Relaxed surfaces of HgOS (Ama2)

Miller indices refer to the conventional cell with roughly a = 7.2 Å, b = 14.9 Å, c = 8.6 Å. A slab's termination, or an adsorbate's site, needn't be the most stable one. Unless it was free, the lattice is the bulk crystal's, which may come from another functional.

A (011) slab (16 Hg, 16 O and 16 S atoms), relaxed in r2SCAN+rVV10 with the first 20 atoms held:
48
Lattice="7.1702 0 0 0 8.5948 0 0 0 29.5753" pbc="T T F"
Hg 3.589 0.065 11.674
Hg 7.166 0.065 11.674
S 1.793 2.925 11.947
O 4.172 5.228 12.024
O 6.583 5.228 12.024
S 1.793 7.429 12.613
Hg 0.004 3.227 13.509
Hg 3.581 3.227 13.509
S 5.378 7.312 14.532
O 1.793 4.844 14.573
S 5.378 3.023 15.044
Hg 0 8.53 15.54
Hg 3.585 8.53 15.54
S 1.793 5.205 16.01
S 1.793 1.416 16.097
Hg 5.378 5.339 16.117
O 1.793 6.681 16.166
O 0.587 4.626 16.662
O 2.998 4.626 16.662
O 5.378 0.31 17.457
S 5.378 3.285 7.063
O 1.793 0.923 7.2
Hg 0.039 4.541 8.029
Hg 3.546 4.541 8.029
S 1.793 1.318 8.584
O 1.793 2.83 8.715
S 1.793 6.05 8.65
Hg 5.378 1.932 9.052
O 0.572 0.82 9.311
O 3.013 0.82 9.311
O 5.378 4.695 9.979
O 5.378 6.963 10.823
Hg 1.793 5.305 11.075
S 5.378 5.531 11.213
S 5.378 1.61 11.421
O 5.378 2.604 18.273
Hg 1.793 1.04 18.587
S 5.378 5.828 18.63
S 5.378 1.172 18.666
Hg 3.587 4.323 19.147
Hg 7.168 4.323 19.147
O 4.171 0.887 19.481
O 6.585 0.887 19.481
S 1.793 7.278 19.58
S 1.793 3.102 20.094
Hg 3.661 7.453 21.047
Hg 7.094 7.453 21.047
S 5.378 7.357 22.614

A (010) slab (16 Hg, 16 O and 16 S atoms), relaxed in r2SCAN+rVV10:
48
Lattice="7.1702 0 0 0 8.6268 0 0 0 28.922" pbc="T T F"
O 1.793 3.203 7.326
S 1.793 6.16 8.086
O 0.572 1.374 8.375
O 3.013 1.374 8.375
S 1.793 2.251 8.401
Hg 0.133 7.604 8.846
Hg 3.452 7.604 8.846
S 5.378 4.529 9.105
Hg 5.378 2.128 9.182
O 1.793 2.937 9.754
S 5.378 8.493 9.951
Hg 0.054 4.518 10.674
Hg 3.531 4.518 10.674
S 1.793 0.198 11.553
O 5.378 2.941 11.904
S 1.793 4.749 12.325
Hg 0.007 7.712 12.702
Hg 3.578 7.712 12.702
Hg 1.793 2.305 12.958
S 5.378 2.315 13.254
O 4.169 1.467 13.41
O 6.586 1.467 13.41
S 5.378 6.333 13.365
O 5.378 3.366 14.296
O 1.793 7.679 14.626
O 0.584 5.78 15.512
O 3.001 5.78 15.512
S 1.793 2.019 15.557
S 1.793 6.629 15.668
Hg 5.378 6.618 15.964
Hg 3.592 3.399 16.22
Hg 7.163 3.399 16.22
S 5.378 0.436 16.597
O 1.793 7.254 17.018
S 5.378 4.511 17.369
Hg 3.639 0.205 18.248
Hg 7.116 0.205 18.248
S 1.793 4.179 18.971
O 5.378 7.251 19.168
Hg 1.793 6.442 19.74
S 1.793 0.215 19.817
Hg 3.718 3.291 20.076
Hg 7.037 3.291 20.076
O 4.157 5.687 20.547
O 6.598 5.687 20.547
S 5.378 6.564 20.521
S 5.378 1.847 20.836
O 5.378 7.517 21.596

A (001) slab (24 Hg, 24 O and 24 S atoms), relaxed in r2SCAN+rVV10 with the first 24 atoms held:
72
Lattice="7.1702 0 0 0 14.868 0 0 0 25.9917" pbc="T T F"
S 1.793 1.56 11.418
S 5.378 6.651 11.383
S 1.793 8.217 11.383
S 5.378 13.308 11.418
Hg 0 0 11.679
Hg 3.585 0 11.679
Hg 3.589 5.606 12.583
Hg 7.166 5.606 12.583
Hg 0.004 9.262 12.583
Hg 3.581 9.262 12.583
O 5.378 3.674 12.692
O 1.793 11.194 12.692
O 5.378 1.286 13.148
O 1.793 13.582 13.148
Hg 1.793 2.471 13.779
S 5.378 2.64 13.754
S 1.793 12.228 13.754
Hg 5.378 12.397 13.779
S 1.793 5.013 14.013
S 5.378 9.855 14.013
O 4.172 2.814 14.608
O 6.583 2.814 14.608
O 0.587 12.054 14.608
O 2.998 12.054 14.608
S 1.793 0.819 6.969
S 5.378 14.049 6.969
S 5.378 5.886 7.11
S 1.793 8.982 7.11
Hg 0 7.434 7.413
Hg 3.585 7.434 7.413
Hg 0.05 1.783 8.208
Hg 3.535 1.783 8.208
Hg 3.635 13.085 8.208
Hg 7.12 13.085 8.208
O 1.793 3.838 8.326
O 5.378 11.03 8.326
O 1.793 6.2 8.874
O 5.378 8.668 8.874
S 1.793 4.817 9.43
S 5.378 10.051 9.43
Hg 5.378 4.986 9.479
Hg 1.793 9.882 9.479
S 5.378 2.44 9.555
S 1.793 12.428 9.555
O 0.588 4.62 10.282
O 2.997 4.62 10.282
O 4.173 10.248 10.282
O 6.582 10.248 10.282
S 5.378 5.907 15.608
S 1.793 8.961 15.608
S 1.793 0.748 15.675
S 5.378 14.12 15.675
Hg 0 7.434 16.036
Hg 3.585 7.434 16.036
Hg 0.027 1.788 16.917
Hg 3.558 1.788 16.917
O 1.793 3.689 16.887
O 5.378 11.179 16.887
Hg 3.612 13.08 16.917
Hg 7.144 13.08 16.917
O 1.793 6.129 17.145
O 5.378 8.739 17.145
Hg 5.378 4.543 17.566
Hg 1.793 10.325 17.566
S 1.793 4.815 17.89
S 5.378 10.053 17.89
S 5.378 2.279 18.407
S 1.793 12.589 18.407
O 0.56 4.735 18.687
O 3.025 4.735 18.687
O 4.145 10.133 18.687
O 6.61 10.133 18.687

A (031) slab (24 Hg, 24 O and 24 S atoms), relaxed in r2SCAN+rVV10 with the first 24 atoms held:
72
Lattice="7.1702 0 0 0 14.9236 0 0 0 26.7384" pbc="T T F"
O 1.793 4.697 11.367
O 5.378 14.252 11.598
S 1.793 11.792 12.431
S 5.378 6.855 12.566
S 1.793 4.291 12.793
Hg 1.793 14.296 12.939
Hg 5.378 4.354 12.952
O 0.587 3.464 13.068
O 2.998 3.464 13.068
S 5.378 14.402 13.074
O 5.378 0.914 13.441
O 4.172 13.747 13.65
O 6.583 13.747 13.65
O 1.793 5.491 13.665
Hg 0.004 11.272 13.935
Hg 3.581 11.272 13.935
Hg 0 7.406 14.048
Hg 3.585 7.406 14.048
Hg 3.589 1.971 15.062
Hg 7.166 1.971 15.062
S 5.378 10.328 15.162
S 1.793 0.435 15.26
S 1.793 8.409 15.271
S 5.378 3.532 15.371
O 1.793 12.662 7.282
O 5.378 6.091 7.805
S 1.793 4.271 8.047
S 5.378 14.519 8.257
S 1.793 12.109 8.608
O 0.571 11.265 8.869
O 3.014 11.265 8.869
Hg 1.793 6.424 9.125
S 5.378 6.621 9.151
O 5.378 8.119 9.201
Hg 5.378 12.35 9.268
Hg 3.591 3.724 9.577
Hg 7.164 3.724 9.577
O 1.793 13.213 9.645
Hg 0.024 0.132 9.77
Hg 3.561 0.132 9.77
O 4.175 6.14 9.916
O 6.58 6.14 9.916
Hg 3.588 9.472 10.487
Hg 7.167 9.472 10.487
S 5.378 2.82 10.855
S 1.793 8.013 10.897
S 1.793 1.107 11.063
S 5.378 10.896 11.155
O 1.793 12.121 15.676
O 5.378 6.867 15.921
S 1.793 4.362 16.903
S 5.378 14.232 16.907
S 1.793 11.669 17.091
Hg 1.793 6.905 17.285
O 0.588 10.825 17.332
O 2.997 10.825 17.332
Hg 5.378 11.718 17.286
S 5.378 6.943 17.404
O 5.378 8.365 17.841
O 4.171 6.267 17.943
O 6.585 6.267 17.943
O 1.793 12.83 18.004
Hg 0.056 14.915 18.246
Hg 3.529 14.915 18.246
Hg 3.636 3.701 18.255
Hg 7.119 3.701 18.255
Hg 3.597 9.461 19.411
Hg 7.158 9.461 19.411
S 1.793 0.964 19.481
S 5.378 2.772 19.511
S 1.793 7.938 19.613
S 5.378 11.024 19.735

A (001) slab (24 Hg, 24 O and 24 S atoms), relaxed in r2SCAN+rVV10 with the first 42 atoms held:
72
Lattice="7.1702 0 0 0 14.868 0 0 0 29.6756" pbc="T T F"
S 5.378 5.874 11.383
S 1.793 8.994 11.383
Hg 0 7.434 11.644
Hg 3.585 7.434 11.644
Hg 0.004 1.828 12.549
Hg 3.581 1.828 12.549
Hg 3.589 13.04 12.549
Hg 7.166 13.04 12.549
O 1.793 3.76 12.658
O 5.378 11.108 12.658
O 1.793 6.148 13.114
O 5.378 8.72 13.114
S 1.793 4.794 13.72
Hg 5.378 4.963 13.744
Hg 1.793 9.905 13.744
S 5.378 10.074 13.72
S 5.378 2.421 13.979
S 1.793 12.447 13.979
O 0.587 4.62 14.574
O 2.998 4.62 14.574
O 4.172 10.248 14.574
O 6.583 10.248 14.574
S 1.793 1.56 15.697
S 5.378 6.651 15.662
S 1.793 8.217 15.662
S 5.378 13.308 15.697
Hg 0 0 15.958
Hg 3.585 0 15.958
Hg 3.589 5.606 16.862
Hg 7.166 5.606 16.862
Hg 0.004 9.262 16.862
Hg 3.581 9.262 16.862
O 5.378 3.674 16.972
O 1.793 11.194 16.972
O 5.378 1.286 17.427
O 1.793 13.582 17.427
S 5.378 2.64 18.033
S 1.793 12.228 18.033
Hg 1.793 2.471 18.058
Hg 5.378 12.397 18.058
S 1.793 5.013 18.292
S 5.378 9.855 18.292
S 1.793 1.626 6.886
S 5.378 13.241 6.886
Hg 0 0 7.051
Hg 3.585 0 7.051
O 5.378 3.422 8.246
O 1.793 11.446 8.246
O 5.378 1.016 8.576
O 1.793 13.852 8.576
S 5.378 2.389 9.246
S 1.793 12.479 9.246
Hg 1.793 1.655 9.316
Hg 5.378 13.213 9.316
O 4.159 2.433 10.121
O 6.596 2.433 10.121
O 0.574 12.435 10.121
O 3.011 12.435 10.121
S 1.793 0.663 11.506
S 5.378 14.205 11.506
O 4.172 2.804 18.885
O 6.584 2.804 18.885
O 0.587 12.064 18.885
O 2.999 12.064 18.885
S 1.793 0.916 20.081
S 5.378 13.952 20.081
Hg 3.662 1.819 21.255
Hg 7.094 1.819 21.255
Hg 0.077 13.049 21.255
Hg 3.508 13.049 21.255
S 5.378 2.536 22.651
S 1.793 12.332 22.651

A (031) slab (24 Hg, 24 O and 24 S atoms), relaxed in r2SCAN+rVV10 with the first 44 atoms held:
72
Lattice="7.1702 0 0 0 14.9236 0 0 0 29.8375" pbc="T T F"
S 5.378 6.818 11.367
S 1.793 4.254 11.594
Hg 1.793 14.259 11.741
Hg 5.378 4.317 11.754
O 0.587 3.427 11.869
O 2.998 3.427 11.869
S 5.378 14.365 11.876
O 5.378 0.877 12.243
O 1.793 5.454 12.467
O 4.172 13.71 12.451
O 6.583 13.71 12.451
Hg 0.004 11.235 12.737
Hg 3.581 11.235 12.737
Hg 0 7.369 12.85
Hg 3.585 7.369 12.85
Hg 3.589 1.934 13.864
Hg 7.166 1.934 13.864
S 5.378 10.291 13.963
S 1.793 0.398 14.062
S 1.793 8.372 14.072
S 5.378 3.495 14.173
O 1.793 12.103 14.466
O 5.378 6.735 14.697
S 1.793 4.275 15.53
S 5.378 14.261 15.665
S 1.793 11.697 15.892
Hg 1.793 6.779 16.038
Hg 5.378 11.761 16.051
S 5.378 6.884 16.173
O 0.587 10.87 16.167
O 2.998 10.87 16.167
O 5.378 8.32 16.54
O 4.172 6.23 16.749
O 6.583 6.23 16.749
O 1.793 12.897 16.764
Hg 0.004 3.755 17.034
Hg 3.581 3.755 17.034
Hg 0 14.812 17.147
Hg 3.585 14.812 17.147
Hg 3.589 9.377 18.161
Hg 7.166 9.377 18.161
S 5.378 2.811 18.261
S 1.793 7.842 18.359
S 5.378 10.938 18.47
S 5.378 14.654 7.065
Hg 3.651 0.187 8.558
Hg 7.104 0.187 8.558
S 1.793 0.945 9.828
O 1.793 4.662 10.206
O 5.378 14.222 10.405
S 1.793 11.733 11.23
S 1.793 0.856 18.365
O 1.793 4.299 18.902
O 5.378 14.46 19.083
S 1.793 11.841 20.045
S 1.793 3.705 20.272
O 0.591 2.803 20.386
O 2.994 2.803 20.386
Hg 5.378 3.638 20.497
Hg 1.793 14.432 20.487
S 5.378 14.446 20.564
O 5.378 0.916 21.098
O 4.17 13.748 21.067
O 6.585 13.748 21.067
O 1.793 4.699 21.326
Hg 3.653 11.183 21.368
Hg 7.103 11.183 21.368
S 5.378 10.277 22.64
Hg 0.014 1.968 22.691
Hg 3.571 1.968 22.691
S 1.793 0.405 22.893
S 5.378 3.578 22.91

A (011) slab (24 Hg, 24 O and 24 S atoms), relaxed in r2SCAN+rVV10 with the first 29 atoms held:
72
Lattice="7.1702 0 0 0 8.5948 0 0 0 37.037" pbc="T T F"
S 5.378 7.312 14.532
O 1.793 4.844 14.573
S 5.378 3.023 15.044
Hg 0 8.53 15.54
Hg 3.585 8.53 15.54
S 1.793 5.205 16.01
S 1.793 1.416 16.097
Hg 5.378 5.339 16.117
O 1.793 6.681 16.166
O 0.587 4.626 16.662
O 2.998 4.626 16.662
O 5.378 0.31 17.457
O 5.378 2.605 18.261
Hg 1.793 1.019 18.596
S 5.378 5.837 18.623
S 5.378 1.178 18.661
Hg 3.589 4.331 19.136
Hg 7.166 4.331 19.136
S 1.793 7.191 19.408
O 4.172 0.899 19.486
O 6.583 0.899 19.486
S 1.793 3.1 20.075
Hg 0.004 7.493 20.971
Hg 3.581 7.493 20.971
O 1.793 0.514 22.035
S 5.378 2.983 21.993
S 5.378 7.288 22.505
Hg 0 4.201 23.002
Hg 3.585 4.201 23.002
S 5.378 3.021 7.012
O 1.793 0.833 7.138
Hg 0.037 4.333 7.898
Hg 3.548 4.333 7.898
S 1.793 1.172 8.538
S 1.793 5.861 8.474
O 1.793 2.679 8.723
Hg 5.378 1.796 9.085
O 0.572 0.648 9.244
O 3.013 0.648 9.244
O 5.378 4.559 9.828
O 5.378 6.838 10.647
Hg 1.793 5.103 10.873
S 5.378 5.412 11.052
S 5.378 1.407 11.44
Hg 0.048 8.465 11.574
Hg 3.537 8.465 11.574
O 4.171 5.117 11.863
O 6.585 5.117 11.863
S 1.793 2.833 11.975
S 1.793 7.175 12.486
Hg 0.012 3.227 13.521
Hg 3.573 3.227 13.521
S 1.793 0.87 23.475
Hg 5.378 1.01 23.582
O 1.793 2.345 23.643
S 1.793 5.681 23.55
O 0.587 0.288 24.125
O 2.998 0.288 24.125
O 5.378 4.627 24.85
O 5.378 6.896 25.732
Hg 1.793 5.324 26.035
S 5.378 1.517 26.093
S 5.378 5.454 26.085
Hg 0 0.012 26.609
Hg 3.585 0.012 26.609
O 4.172 5.145 26.892
O 6.584 5.145 26.892
S 1.793 2.965 27.046
S 1.793 7.378 27.553
Hg 3.661 3.151 28.51
Hg 7.095 3.151 28.51
S 5.378 3.079 30.076

A (001) slab (40 Hg, 40 O and 40 S atoms), relaxed in r2SCAN+rVV10 with the first 48 atoms held:
120
Lattice="7.1702 0 0 0 14.868 0 0 0 34.6185" pbc="T T F"
O 5.378 1.286 13.148
O 1.793 13.582 13.148
Hg 1.793 2.471 13.779
S 5.378 2.64 13.754
S 1.793 12.228 13.754
Hg 5.378 12.397 13.779
S 1.793 5.013 14.013
S 5.378 9.855 14.013
O 4.172 2.814 14.608
O 6.583 2.814 14.608
O 0.587 12.054 14.608
O 2.998 12.054 14.608
S 1.793 0.783 15.697
S 5.378 5.874 15.731
S 1.793 8.994 15.731
S 5.378 14.085 15.697
Hg 0 7.434 15.992
Hg 3.585 7.434 15.992
Hg 0.004 1.828 16.897
Hg 3.581 1.828 16.897
Hg 3.589 13.04 16.897
Hg 7.166 13.04 16.897
O 1.793 3.76 17.006
O 5.378 11.108 17.006
O 1.793 6.148 17.462
O 5.378 8.72 17.462
S 1.793 4.794 18.068
Hg 5.378 4.963 18.092
Hg 1.793 9.905 18.092
S 5.378 10.074 18.068
S 5.378 2.421 18.327
S 1.793 12.447 18.327
O 0.587 4.62 18.922
O 2.998 4.62 18.922
O 4.172 10.248 18.922
O 6.583 10.248 18.922
S 1.793 1.56 20.045
S 5.378 6.651 20.01
S 1.793 8.217 20.01
S 5.378 13.308 20.045
Hg 0 0 20.305
Hg 3.585 0 20.305
Hg 3.589 5.606 21.21
Hg 7.166 5.606 21.21
Hg 0.004 9.262 21.21
Hg 3.581 9.262 21.21
O 5.378 3.674 21.319
O 1.793 11.194 21.319
S 1.793 0.821 6.973
S 5.378 14.047 6.973
S 5.378 5.887 7.13
S 1.793 8.981 7.13
Hg 0 7.434 7.434
Hg 3.585 7.434 7.434
Hg 0.05 1.786 8.212
Hg 3.535 1.786 8.212
Hg 3.635 13.082 8.212
Hg 7.12 13.082 8.212
O 1.793 3.841 8.343
O 5.378 11.027 8.343
O 1.793 6.202 8.898
O 5.378 8.666 8.898
S 1.793 4.817 9.449
S 5.378 10.051 9.449
Hg 5.378 4.992 9.502
Hg 1.793 9.876 9.502
S 5.378 2.443 9.557
S 1.793 12.425 9.557
O 0.588 4.618 10.301
O 2.997 4.618 10.301
O 4.173 10.249 10.301
O 6.582 10.249 10.301
S 1.793 1.559 11.41
S 5.378 6.661 11.412
S 1.793 8.207 11.412
S 5.378 13.309 11.41
Hg 0 0 11.675
Hg 3.585 0 11.675
Hg 3.591 5.604 12.595
Hg 7.164 5.604 12.595
Hg 0.006 9.264 12.595
Hg 3.579 9.264 12.595
O 5.378 3.671 12.689
O 1.793 11.197 12.689
O 5.378 1.288 21.782
O 1.793 13.58 21.782
Hg 1.793 2.483 22.412
S 5.378 2.643 22.386
S 1.793 12.225 22.386
Hg 5.378 12.385 22.412
S 1.793 5.009 22.627
S 5.378 9.859 22.627
O 4.175 2.815 23.248
O 6.58 2.815 23.248
O 0.59 12.053 23.248
O 2.995 12.053 23.248
S 5.378 5.907 24.228
S 1.793 8.961 24.228
S 1.793 0.748 24.299
S 5.378 14.12 24.299
Hg 0 7.434 24.656
Hg 3.585 7.434 24.656
Hg 0.027 1.784 25.546
Hg 3.558 1.784 25.546
O 1.793 3.69 25.505
O 5.378 11.178 25.505
Hg 3.612 13.084 25.546
Hg 7.143 13.084 25.546
O 1.793 6.129 25.764
O 5.378 8.739 25.764
Hg 5.378 4.541 26.185
Hg 1.793 10.327 26.185
S 1.793 4.815 26.508
S 5.378 10.053 26.508
S 5.378 2.28 27.034
S 1.793 12.588 27.034
O 0.56 4.734 27.306
O 3.025 4.734 27.306
O 4.145 10.134 27.306
O 6.61 10.134 27.306

A (031) slab (40 Hg, 40 O and 40 S atoms), relaxed in r2SCAN+rVV10 with the first 48 atoms held:
120
Lattice="7.1702 0 0 0 14.9236 0 0 0 35.3331" pbc="T T F"
O 5.378 0.914 13.441
O 4.172 13.747 13.65
O 6.583 13.747 13.65
O 1.793 5.491 13.665
Hg 0.004 11.272 13.935
Hg 3.581 11.272 13.935
Hg 0 7.406 14.048
Hg 3.585 7.406 14.048
Hg 3.589 1.971 15.062
Hg 7.166 1.971 15.062
S 5.378 10.328 15.162
S 1.793 0.435 15.26
S 1.793 8.409 15.271
S 5.378 3.532 15.371
O 1.793 12.14 15.665
O 5.378 6.772 15.895
S 1.793 4.312 16.728
S 5.378 14.298 16.863
S 1.793 11.734 17.09
Hg 1.793 6.816 17.236
Hg 5.378 11.798 17.249
S 5.378 6.921 17.371
O 0.587 10.907 17.365
O 2.998 10.907 17.365
O 5.378 8.357 17.739
O 4.172 6.267 17.947
O 6.583 6.267 17.947
O 1.793 12.934 17.963
Hg 0.004 3.792 18.232
Hg 3.581 3.792 18.232
Hg 0 14.849 18.345
Hg 3.585 14.849 18.345
Hg 3.589 9.414 19.36
Hg 7.166 9.414 19.36
S 5.378 2.848 19.459
S 1.793 0.929 19.568
S 1.793 7.879 19.558
S 5.378 10.975 19.668
O 1.793 4.66 19.962
O 5.378 14.215 20.192
S 1.793 11.755 21.025
S 5.378 6.818 21.16
S 1.793 4.254 21.387
Hg 5.378 4.317 21.546
Hg 1.793 14.259 21.534
O 0.587 3.427 21.662
O 2.998 3.427 21.662
S 5.378 14.365 21.669
O 1.793 12.655 7.29
O 5.378 6.064 7.834
S 1.793 4.268 8.045
S 5.378 14.514 8.261
S 1.793 12.103 8.617
O 0.571 11.259 8.879
O 3.014 11.259 8.879
Hg 1.793 6.413 9.137
S 5.378 6.605 9.176
O 5.378 8.103 9.214
Hg 5.378 12.349 9.278
Hg 3.591 3.714 9.573
Hg 7.164 3.714 9.573
O 1.793 13.208 9.653
Hg 0.023 0.131 9.775
Hg 3.563 0.131 9.775
O 4.174 6.13 9.943
O 6.581 6.13 9.943
Hg 3.588 9.464 10.491
Hg 7.167 9.464 10.491
S 5.378 2.812 10.852
S 1.793 8.006 10.905
S 1.793 1.106 11.067
S 5.378 10.888 11.161
O 1.793 4.675 11.356
O 5.378 14.255 11.596
S 1.793 11.779 12.43
S 5.378 6.865 12.592
S 1.793 4.291 12.791
Hg 5.378 4.371 12.922
Hg 1.793 14.276 12.922
O 0.584 3.468 13.067
O 3.001 3.468 13.067
S 5.378 14.402 13.079
O 5.378 0.878 22.039
O 4.171 13.712 22.243
O 6.584 13.712 22.243
O 1.793 5.449 22.265
Hg 0.008 11.232 22.532
Hg 3.577 11.232 22.532
Hg 3.589 7.366 22.65
Hg 7.166 7.366 22.65
Hg 3.591 1.951 23.657
Hg 7.164 1.951 23.657
S 5.378 10.269 23.735
S 1.793 0.414 23.842
S 1.793 8.369 23.86
S 5.378 3.514 23.974
O 1.793 12.085 24.267
O 5.378 6.833 24.503
S 1.793 4.328 25.502
S 5.378 14.18 25.482
S 1.793 11.621 25.678
Hg 1.793 6.87 25.881
O 0.588 10.775 25.911
O 2.997 10.775 25.911
Hg 5.378 11.665 25.858
S 5.378 6.908 25.989
O 5.378 8.329 26.425
O 4.171 6.231 26.525
O 6.584 6.231 26.525
O 1.793 12.774 26.601
Hg 3.636 3.659 26.85
Hg 7.119 3.659 26.85
Hg 0.056 14.867 26.819
Hg 3.529 14.867 26.819
Hg 3.597 9.427 28
Hg 7.158 9.427 28
S 1.793 0.919 28.051
S 5.378 2.727 28.103
S 1.793 7.904 28.207
S 5.378 10.99 28.314
